Relaxed structures from a DFT study of randomly placed Si atoms on Rh sites in RhSi (Pnma); 12.0 per 100 lattice sites, or 24% of the Rh sites

They can include metastable forms, forms that only their symmetry keeps from distorting, and reference structures, such as a clean host or a free molecule. Many lattices were held, and may come from another functional. Learned potentials proposed many of the starting structures, and made any amorphous part.

A periodic cell (76 Rh and 124 Si atoms), relaxed in PBEsol with the lattice free:
200
Lattice="-5.423 13.9454 -0.0796 -10.8792 -6.942 -5.9345 -5.4162 -3.5618 11.9138" pbc="T T T"
Si -14.562 2.531 -5.389
Rh -10.867 -6.201 -4.769
Rh -10.655 -2.547 -4.847
Rh -13.411 -2.583 -4.307
Rh -13.495 4.258 -4.171
Rh -13.558 7.758 -4.238
Rh -13.479 0.874 -4.064
Si -11.583 -4.282 -3.512
Si -11.73 -0.875 -3.492
Si -11.675 2.689 -3.514
Si -17.217 5.96 -3.49
Si -11.826 6.116 -3.514
Si -11.86 9.313 -3.319
Si -15.293 4.439 -2.62
Si -9.762 4.462 -2.618
Si -9.934 7.765 -2.559
Si -9.925 -6.186 -2.511
Si -9.907 -2.736 -2.485
Si -15.325 0.754 -2.539
Si -10.039 1.106 -2.39
Si -4.497 -2.722 -2.297
Rh -13.47 -4.553 -2.064
Si -13.602 2.553 -1.919
Rh -13.621 6.144 -1.918
Rh -13.518 -0.944 -1.823
Rh -8.075 2.584 -1.815
Rh -8.172 6.251 -1.809
Rh -8.143 -4.501 -1.686
Rh -8.18 9.447 -1.749
Si -8.226 -0.978 -1.619
Rh -10.66 -0.863 -1.259
Rh -16.376 6.024 -1.253
Rh -10.835 -4.443 -1.168
Rh -16.144 2.622 -1.248
Rh -5.384 5.994 -1.246
Rh -10.819 2.971 -1.113
Rh -10.902 5.945 -1.104
Si -10.974 9.466 -1.006
Si -5.801 2.424 -0.911
Si -5.356 -0.924 -0.829
Si -18.101 4.275 -0.709
Si -12.54 -2.726 -0.605
Si -12.77 4.418 -0.566
Si -6.876 7.856 -0.632
Si -12.583 -6.139 -0.526
Si -12.523 0.846 -0.544
Si -7.293 4.515 -0.491
Si -7.193 11.246 -0.534
Si -12.754 7.675 -0.397
Si -7.351 -2.716 -0.274
Si -7.436 0.75 -0.276
Si -14.5 -4.272 0.197
Si -3.408 2.546 0.314
Si -14.66 6.088 0.372
Si -3.606 6.061 0.375
Si -9.108 6.387 0.423
Si -14.295 -0.911 0.508
Si -9.024 2.591 0.511
Si -14.575 2.681 0.549
Si -9.163 -4.404 0.609
Si -8.954 9.37 0.558
Si -9.364 -0.889 0.722
Si -3.539 -0.893 0.722
Rh -16.262 -2.489 0.819
Rh -5.299 4.008 0.862
Rh -16.371 4.351 1.031
Si -10.785 4.384 0.993
Rh -10.859 -2.681 1.115
Rh -5.448 0.933 1.114
Rh -10.789 1.004 1.083
Rh -10.934 7.99 1.063
Rh -5.343 11.277 1.055
Rh -10.953 -6.179 1.189
Rh -5.452 -2.971 1.163
Rh -16.29 0.872 1.164
Rh -5.362 7.729 1.157
Rh -19.196 4.166 1.606
Rh -13.812 -6.028 1.725
Rh -13.526 0.938 1.725
Rh -13.558 4.493 1.725
Rh -13.58 -2.761 1.77
Si -2.415 0.919 1.84
Rh -8.136 4.484 1.783
Rh -13.65 7.747 1.831
Rh -8.082 11.178 1.795
Rh -8.141 -2.455 2.025
Rh -8.108 0.622 2.048
Si -7.691 7.678 1.96
Si -17.556 6.028 2.141
Si -6.194 -0.995 2.335
Si -11.873 -0.84 2.345
Si -6.624 2.625 2.303
Si -11.922 -4.414 2.387
Si -11.878 2.723 2.425
Si -6.153 5.782 2.433
Si -17.041 -0.974 2.455
Si -17.118 2.724 2.49
Si -11.872 6.166 2.474
Si -6.192 9.628 2.468
Si -12.082 9.545 2.592
Si -4.286 4.04 3.15
Si -15.367 4.326 3.274
Si -10.052 -6.187 3.422
Si -10.117 -2.632 3.391
Si -15.242 0.861 3.412
Si -4.552 1.006 3.397
Si -10.046 1.077 3.381
Si -9.908 4.554 3.377
Si -10.11 7.861 3.399
Si -4.402 -2.8 3.456
Si -15.223 -2.638 3.467
Si -15.216 -9.788 3.628
Si -15.098 -6.12 3.718
Rh -19.017 2.355 3.926
Rh -8.147 9.282 3.909
Rh -13.551 -0.887 4.028
Rh -2.786 -0.816 4.035
Rh -13.665 2.733 4.021
Rh -8.178 6.353 3.979
Rh -13.48 -8.005 4.102
Si -8.415 -0.828 4.16
Rh -8.075 2.678 4.172
Rh -13.679 6.172 4.231
Rh -8.45 -4.359 4.301
Rh -13.416 -4.326 4.299
Si -5.062 5.756 4.644
Rh -16.224 -7.934 4.723
Rh -16.329 -0.869 4.706
Si -5.331 -0.871 4.66
Rh -10.829 -0.754 4.722
Rh -16.343 2.552 4.727
Si -5.668 2.748 4.722
Rh -10.948 2.815 4.705
Rh -16.236 -4.365 4.778
Si -10.97 -4.397 4.752
Si -16.385 5.874 4.753
Si -11.237 6.253 4.885
Rh -11.008 9.654 4.853
Si -12.768 0.959 5.222
Si -6.816 7.8 5.222
Si -12.543 -6.241 5.425
Si -18.127 4.09 5.424
Si -7.388 4.607 5.418
Si -7.283 -2.611 5.461
Si -12.511 -2.421 5.494
Si -17.963 0.833 5.47
Si -12.798 4.329 5.495
Si -17.944 -2.775 5.603
Si -7.339 0.87 5.628
Si -12.93 7.996 5.6
Si -9.074 9.263 6.163
Si -3.588 -0.957 6.335
Si -14.512 -0.783 6.296
Si -9.206 3.011 6.282
Si -9.032 6.312 6.346
Si -14.544 -8.087 6.366
Si -19.96 2.422 6.353
Si -14.591 2.616 6.352
Si -14.45 -4.323 6.481
Si -14.538 6.085 6.509
Si -9.437 -4.422 6.684
Si -9.53 -0.594 6.679
Si -11.009 1.298 6.765
Rh -10.843 4.733 6.864
Rh -10.976 7.636 6.929
Rh -16.274 4.434 6.966
Si -5.359 -2.917 7.145
Rh -16.191 0.865 7.07
Rh -16.116 -2.665 7.172
Si -5.442 0.922 7.195
Rh -11.13 -6.327 7.44
Rh -10.937 -2.533 7.397
Si -8.318 -2.376 7.701
Rh -13.394 0.916 7.677
Rh -13.563 4.285 7.739
Si -7.799 7.941 7.702
Si -13.579 -6.382 7.755
Si -8.425 1.374 7.769
Rh -8.055 4.551 7.787
Si -13.511 -2.329 7.852
Rh -13.699 7.833 7.865
Si -12.115 -4.387 8.445
Si -6.185 -0.988 8.399
Si -6.245 2.795 8.446
Si -11.83 2.784 8.455
Si -11.928 6.081 8.498
Si -11.911 9.389 8.467
Si -11.61 -0.532 8.575
Si -9.935 7.785 9.121
Si -9.926 4.199 9.257
Si -9.992 -2.64 9.599
Si -9.628 0.529 9.72
Rh -8.009 -1.298 9.93
Rh -8.093 2.553 9.948
Si -8.064 5.768 10.107
Rh -8.272 -4.391 10.243
Rh -10.605 6.052 10.596
Rh -10.843 9.308 10.663
Si -6.931 -2.819 11.343
Si -7.036 0.761 11.261

A periodic cell (76 Rh and 124 Si atoms), relaxed in PBEsol with the lattice free:
200
Lattice="10.7399 0.0064 5.8941 5.4554 0.0105 -11.9392 0.0118 17.5175 -0.0041" pbc="T T T"
Si 5.837 15.201 -11.104
Rh 5.491 0.777 -10.871
Rh 5.536 4.363 -10.814
Si 5.581 7.723 -10.835
Rh 5.351 11.569 -10.648
Rh 8.01 7.876 -10.161
Rh 8.101 14.923 -10.221
Rh 8.272 1.119 -10.106
Rh 8.128 11.377 -10.12
Rh 8.235 4.115 -10.014
Si 4.421 16.582 -9.601
Si 4.557 9.623 -9.469
Si 9.838 9.587 -9.516
Si 9.947 16.524 -9.461
Si 4.641 6.097 -9.403
Si 9.693 6.138 -9.432
Si 9.738 13.097 -9.374
Si 4.59 13.43 -9.373
Si 6.397 0.721 -8.669
Si 6.331 4.307 -8.578
Si 6.39 14.864 -8.593
Si 6.369 11.349 -8.473
Si 11.622 11.432 -8.504
Si 11.828 4.537 -8.421
Si 6.476 7.889 -8.351
Si 11.851 0.914 -8.306
Si 8.297 2.674 -7.871
Rh 8.13 16.59 -7.904
Rh 8.11 9.703 -7.826
Rh 8.024 6.069 -7.743
Rh 7.962 13.107 -7.725
Si 5.33 2.44 -7.354
Rh 10.728 2.732 -7.178
Rh 10.862 9.47 -7.169
Rh 5.361 9.584 -7.159
Rh 10.971 16.508 -7.181
Si 5.325 16.606 -7.222
Rh 10.789 6.376 -7.064
Rh 10.707 13.105 -7.121
Si 5.516 6.002 -7.029
Si 5.45 13.074 -6.912
Si 9.287 0.734 -6.775
Si 14.536 4.42 -6.556
Si 14.457 7.937 -6.573
Si 3.608 8.027 -6.55
Si 14.411 0.893 -6.529
Si 8.927 7.939 -6.514
Si 9.069 14.869 -6.49
Si 3.541 0.871 -6.373
Si 3.525 4.463 -6.411
Si 9.184 4.501 -6.408
Si 3.684 11.301 -6.401
Si 9.101 11.342 -6.411
Si 14.399 11.516 -6.401
Si 3.538 14.841 -6.407
Si 14.323 14.812 -6.381
Si 7.028 2.928 -5.695
Si 12.697 9.853 -5.65
Si 12.709 6.115 -5.628
Si 7.196 16.578 -5.629
Si 12.535 2.68 -5.504
Si 7.072 9.648 -5.549
Si 12.489 13.153 -5.53
Si 7.371 6.159 -5.349
Si 7.357 13.119 -5.33
Si 12.38 16.576 -5.336
Rh 5.502 0.931 -5.028
Rh 5.414 7.642 -4.955
Si 11.007 8.029 -5.015
Rh 5.484 14.743 -4.965
Rh 10.925 4.521 -4.859
Rh 5.468 4.669 -4.868
Rh 10.607 0.884 -4.816
Rh 5.379 11.46 -4.827
Rh 10.78 14.725 -4.799
Rh 10.877 11.383 -4.743
Si 8.083 1.072 -4.575
Rh 2.591 7.719 -4.365
Rh 13.499 8.032 -4.349
Rh 13.431 0.829 -4.222
Rh 2.738 4.422 -4.172
Rh 8.159 8.039 -4.157
Rh 8.11 11.257 -4.157
Rh 2.778 14.947 -4.153
Rh 2.8 0.9 -4.143
Rh 8.212 4.277 -4.072
Rh 13.597 4.494 -4.143
Rh 13.492 14.857 -4.123
Rh 8.13 15.024 -4.089
Si 2.793 11.427 -4.045
Si 13.567 11.603 -3.994
Si 15.087 2.573 -3.896
Si 4.492 16.663 -3.808
Si 9.754 6.229 -3.71
Si 4.458 9.469 -3.651
Si 4.501 2.717 -3.628
Si 10.028 2.76 -3.547
Si 4.327 6.188 -3.468
Si 10.026 16.519 -3.533
Si 9.827 9.676 -3.401
Si 9.718 13.082 -3.435
Si 4.486 13.212 -3.415
Si 6.467 0.921 -2.72
Si 11.805 4.276 -2.576
Si 6.393 4.652 -2.561
Si 11.794 8.045 -2.622
Si 6.368 14.72 -2.581
Si 11.731 0.785 -2.495
Si 6.431 7.899 -2.524
Si 6.274 11.342 -2.538
Si 11.77 14.812 -2.53
Si 1.185 7.902 -2.386
Si 11.513 11.479 -2.353
Si 13.498 6.262 -2.051
Rh 13.394 9.914 -2.087
Si 8.162 16.614 -1.97
Rh 2.752 2.646 -1.888
Rh 13.671 2.625 -1.895
Si 8.069 2.779 -1.931
Si 2.698 9.786 -1.934
Rh 13.497 13 -1.914
Rh 2.668 13.117 -1.889
Rh 13.559 16.642 -1.858
Rh 2.741 6.053 -1.769
Rh 8.333 6.162 -1.773
Rh 8.009 9.802 -1.784
Rh 8.057 12.988 -1.76
Rh 3.027 16.714 -1.806
Si 10.797 6.145 -1.458
Rh 5.586 2.733 -1.368
Si 5.4 16.55 -1.405
Rh 10.721 2.552 -1.286
Rh 5.178 9.553 -1.275
Rh 5.364 13.088 -1.185
Si 5.193 6.252 -1.072
Rh 10.736 9.573 -1.083
Rh 10.718 16.427 -1.134
Rh 10.741 13.351 -0.989
Si 9.06 0.846 -0.547
Si 3.85 1.064 -0.544
Si 3.653 4.221 -0.454
Si 3.401 7.96 -0.468
Si 8.885 8.064 -0.503
Si 3.653 14.793 -0.488
Si 8.807 14.819 -0.497
Si 9.028 4.327 -0.387
Si 3.66 11.458 -0.437
Si 9.107 11.367 -0.334
Si 1.709 2.587 0.371
Si 12.538 2.626 0.365
Si 6.942 9.659 0.401
Si 12.59 9.693 0.36
Si 1.811 13.061 0.444
Si 12.634 13.109 0.401
Si 6.9 16.484 0.449
Si 12.53 16.719 0.413
Si 2.052 16.904 0.362
Si 7.076 2.796 0.491
Si 1.86 5.91 0.481
Si 12.091 5.958 0.522
Si 7.347 6.224 0.5
Si 1.697 9.742 0.483
Si 7.14 13.016 0.558
Rh 5.428 4.679 1.014
Rh 5.336 7.676 0.977
Rh 10.782 0.962 1.066
Si 10.789 7.956 1.112
Si 10.72 14.842 1.106
Rh 10.785 4.075 1.165
Rh 5.393 11.405 1.174
Rh 5.381 14.691 1.164
Si 5.417 0.886 1.301
Rh 10.911 11.398 1.27
Rh 7.876 0.84 1.61
Rh 8.089 4.417 1.833
Rh 8.105 8.127 1.841
Rh 8.088 14.944 1.843
Rh 8.106 11.113 1.989
Si 4.732 2.826 2.415
Si 9.865 6 2.437
Si 9.89 16.711 2.386
Si 9.685 2.496 2.538
Si 9.721 13.103 2.538
Si 10.035 9.651 2.592
Si 6.201 7.724 3.217
Si 11.764 0.885 3.394
Si 11.715 4.343 3.439
Si 6.245 14.689 3.383
Si 11.858 14.949 3.388
Si 11.642 11.559 3.583
Si 7.774 9.521 3.877
Rh 7.974 2.654 4.129
Rh 8.058 6.18 4.057
Rh 7.98 13.072 4.134
Si 8.045 16.473 4.082
Rh 10.705 2.583 4.717
Rh 10.815 16.587 4.684
Rh 10.771 6.223 4.753
Rh 10.718 13.444 4.884
Si 10.544 9.794 4.991

A periodic cell (76 Rh and 124 Si atoms), relaxed in PBEsol with the lattice free:
200
Lattice="5.3422 -10.5843 -6.0412 -10.5731 -10.5419 0.0215 -5.3288 7.1036 -12.1367" pbc="T T T"
Si -8.846 -11.377 -17.792
Si -5.213 -9.425 -17.198
Si -10.82 -13.086 -17.04
Rh -5.323 -6.123 -17.007
Rh -7.679 -9.836 -16.439
Rh -2.631 -2.811 -16.323
Rh -7.814 -12.796 -16.206
Rh -2.56 -5.875 -16.194
Si -6.476 -7.78 -15.694
Si -11.552 -11.319 -15.617
Si -0.684 -4.475 -15.641
Si -6.301 -4.314 -15.628
Si -5.932 -11.291 -15.511
Si -9.542 -9.649 -14.868
Si -9.73 -13.114 -14.814
Si -4.476 -6.17 -14.763
Si -4.335 0.92 -14.767
Si -4.482 -2.464 -14.719
Si -4.442 -9.505 -14.573
Si -9.817 -5.861 -14.609
Si -2.777 -4.296 -14.054
Si -7.963 -11.472 -14.047
Rh -13.168 -7.917 -14.007
Rh -2.758 -7.831 -14.032
Rh -8.017 -0.888 -14.011
Rh -2.654 -0.92 -14.012
Si -8.029 -7.674 -13.862
Rh -8.104 -4.11 -13.919
Si -7.785 -15.234 -13.666
Rh -10.351 -7.912 -13.482
Rh 0.419 -4.433 -13.47
Rh -5.588 -7.765 -13.367
Rh -5.222 -4.359 -13.374
Rh -5.291 2.626 -13.397
Rh -10.467 -11.315 -13.341
Rh 0.01 -7.89 -13.347
Rh -5.32 -0.676 -13.32
Si -5.205 -11.589 -13.008
Si -10.509 -4.066 -12.939
Si -12.288 -9.683 -12.74
Si -1.646 -6.118 -12.672
Si -6.771 -2.486 -12.721
Si -7.038 1.005 -12.657
Si -6.803 -9.754 -12.592
Si -1.673 -9.48 -12.562
Si -12.069 -6.305 -12.644
Si -7.136 -5.837 -12.589
Si -1.66 -2.584 -12.614
Si -12.3 -2.352 -12.516
Si -6.841 4.483 -12.516
Si -6.997 -13.225 -12.414
Si 1.761 -7.766 -11.868
Si -3.746 -7.714 -11.835
Si -8.855 -0.802 -11.782
Si -3.468 2.633 -11.751
Si -8.833 -11.666 -11.701
Si -3.582 -0.805 -11.678
Si -8.781 2.946 -11.617
Si -3.334 -11.436 -11.495
Si -3.647 -4.403 -11.5
Si -8.581 -3.806 -11.497
Si -8.78 -15.019 -11.347
Si -9.15 -7.909 -11.277
Si -14.108 -4.305 -11.226
Si -10.522 -9.935 -10.998
Rh 0.042 -6.043 -11
Rh 0.067 -2.747 -11.011
Rh -5.271 1.119 -10.964
Rh -5.102 4.345 -10.952
Rh -5.124 -13.084 -10.878
Rh 0.161 -9.705 -10.944
Rh -5.419 -6.022 -10.949
Si -10.528 -5.638 -10.857
Rh -5.287 -2.614 -10.919
Rh -10.5 -2.438 -10.908
Si -5.384 -9.447 -10.551
Rh -7.915 -9.954 -10.429
Rh -2.892 -9.402 -10.366
Rh -8.203 -5.832 -10.416
Rh -2.417 0.915 -10.411
Rh -8.172 0.993 -10.378
Rh -7.75 -16.918 -10.3
Rh -12.874 -6.269 -10.325
Rh -2.671 -6.313 -10.279
Rh -2.627 -2.581 -10.32
Rh -7.826 -13.184 -10.19
Rh -2.361 -13.186 -10.246
Si 2.507 -9.16 -10.095
Rh -7.897 -2.046 -10.027
Si -0.773 -7.897 -9.768
Si -6.818 -7.704 -9.779
Si -11.304 -7.955 -9.669
Si -5.959 -0.708 -9.705
Si -1.032 -4.406 -9.616
Si -6.352 -4.229 -9.581
Si -6.348 2.717 -9.593
Si -0.949 -11.285 -9.544
Si -11.753 -4.088 -9.472
Si -0.906 -1.063 -9.47
Si -6.168 -14.801 -9.436
Si -6.144 -11.497 -9.414
Si -6.091 -18.32 -9.23
Si -9.57 -13.365 -8.671
Si 0.848 -6.181 -8.654
Si -4.518 -5.981 -8.739
Si -4.271 1.022 -8.74
Si -4.199 4.223 -8.72
Si -4.229 -13.223 -8.641
Si -9.7 -2.599 -8.598
Si -4.317 -2.539 -8.576
Si -9.587 -10.027 -8.546
Si 0.901 -9.724 -8.48
Si -4.358 -9.949 -8.399
Si -9.587 -5.863 -8.436
Si -4.29 -16.726 -8.257
Si -2.593 -7.767 -8.198
Rh -7.964 -15.209 -7.967
Rh -2.743 -4.466 -7.994
Rh -2.501 2.501 -7.971
Rh -7.928 -11.515 -7.862
Rh -2.672 -11.466 -7.904
Rh 2.533 -7.868 -7.852
Rh -7.988 -4.178 -7.918
Si -7.753 -0.761 -7.889
Rh -2.63 -14.878 -7.825
Rh -2.61 -0.673 -7.846
Rh -10.191 -7.946 -7.565
Si -7.754 -7.912 -7.632
Si -4.961 -7.901 -7.426
Rh -5.325 -0.663 -7.351
Rh -0.245 -7.977 -7.317
Rh -0.027 -11.461 -7.228
Rh -0.082 -4.33 -7.232
Rh -10.693 -4.201 -7.17
Rh -5.271 -14.836 -7.122
Rh -10.551 -11.909 -7.091
Rh -5.34 -4.376 -7.123
Rh -5.345 -18.844 -7.027
Rh -5.326 -11.813 -7.002
Si -11.647 -9.714 -6.798
Si -1.789 -16.76 -6.68
Si -6.734 -9.84 -6.685
Si -1.927 -2.63 -6.664
Si -7.192 -13.417 -6.649
Si 3.321 -9.775 -6.641
Si -1.682 -6.104 -6.567
Si -6.893 -16.788 -6.503
Si -1.706 -13.171 -6.467
Si -1.737 -9.745 -6.492
Si -11.91 -6.411 -6.529
Si -7.125 -5.937 -6.494
Si -6.854 -2.547 -6.527
Si 1.702 -4.708 -5.741
Si -3.414 -4.411 -5.715
Si -8.695 -11.636 -5.566
Si 1.625 -11.493 -5.552
Si -3.559 -11.359 -5.559
Si -8.834 -4.207 -5.599
Si -3.603 -0.793 -5.65
Si -3.413 -15.074 -5.509
Si 1.665 -8.001 -5.52
Si -9.141 -7.917 -5.412
Si -4.122 -8.019 -5.262
Si -5.226 -13.387 -5.027
Si 0.081 -2.795 -5.001
Rh -5.134 -16.769 -4.95
Rh -0.027 -6.259 -4.918
Si -5.252 -5.866 -4.871
Rh -0.029 -9.646 -4.845
Si -5.242 -2.801 -4.741
Rh -5.627 -9.885 -4.594
Si -10.531 -5.948 -4.585
Si -11.16 -9.707 -4.526
Rh -7.889 -13.542 -4.335
Si -8.016 -9.687 -4.303
Rh -2.752 -9.618 -4.269
Rh -2.792 -6.204 -4.314
Rh -2.84 -2.602 -4.322
Rh -2.799 -13.115 -4.161
Rh 2.713 -6.207 -4.246
Rh -8.104 -6.084 -4.248
Si -6.268 -7.784 -3.555
Si -6.135 -15.123 -3.522
Si -0.977 -7.906 -3.509
Si -0.973 -4.505 -3.522
Si -0.958 -1.187 -3.394
Si -6.506 -11.734 -3.347
Si -6.233 -4.453 -3.298
Si 1.042 -2.808 -2.58
Si -9.641 -9.748 -2.541
Si -4.47 -9.554 -2.524
Si -4.415 -2.681 -2.362
Si -4.041 -6.067 -2.342
Rh -8.045 -7.951 -1.974
Rh -2.646 -4.198 -1.808
Rh -2.649 -1.111 -1.778
Si -7.814 -11.448 -1.4
Rh -5.35 -7.691 -1.203
Rh 0.311 -0.981 -1.22
Rh -5.313 -4.557 -1.048
